Relaxed surfaces of TaSn2C2Zr2 (P-3m1)

Miller indices refer to the conventional cell with roughly a = 3.3 Å, c = 12.9 Å. A slab's termination, or an adsorbate's site, needn't be the most stable one. Unless it was free, the lattice is the bulk crystal's, which may come from another functional.

A (0001) slab with H added as an adsorbate (C6HSn6Ta3Zr6), relaxed in r2SCAN with the first 15 atoms held:
22
Lattice="0 5.7273 0 -4.96 2.8637 0 0 0 24.7529" pbc="T T F"
Sn 0 0 6.04
Sn -1.653 2.864 6.04
Sn -3.307 5.727 6.04
Zr -3.307 1.909 8.662
Zr 0 1.909 8.662
Zr -1.653 4.773 8.662
C -1.653 0.955 9.865
C -3.307 3.818 9.865
C 0 3.818 9.865
Ta 0 0 11.126
Ta -1.653 2.864 11.126
Ta -3.307 5.727 11.126
C -3.307 1.909 12.387
C 0 1.909 12.387
C -1.653 4.773 12.387
Zr -1.666 0.962 13.597
Zr -3.294 3.826 13.597
Zr 0 3.803 13.597
Sn 0 0 15.985
Sn -1.653 2.864 16.178
Sn -3.307 5.727 16.178
H 0 0 17.685

A (0001) slab with H added as an adsorbate (C6HSn6Ta3Zr6), relaxed in r2SCAN with the first 15 atoms held:
22
Lattice="0 5.7273 0 -4.96 2.8637 0 0 0 24.7529" pbc="T T F"
Sn 0 0 6.04
Sn -1.653 2.864 6.04
Sn -3.307 5.727 6.04
Zr -3.307 1.909 8.662
Zr 0 1.909 8.662
Zr -1.653 4.773 8.662
C -1.653 0.955 9.865
C -3.307 3.818 9.865
C 0 3.818 9.865
Ta 0 0 11.126
Ta -1.653 2.864 11.126
Ta -3.307 5.727 11.126
C -3.307 1.909 12.387
C 0 1.909 12.387
C -1.653 4.773 12.387
Zr -3.307 3.818 13.585
Zr 0 3.818 13.585
Zr -1.653 0.955 13.651
H -1.653 0.955 15.645
Sn -4.8 2.771 16.23
Sn -1.653 3.048 16.23
Sn -3.466 5.635 16.23
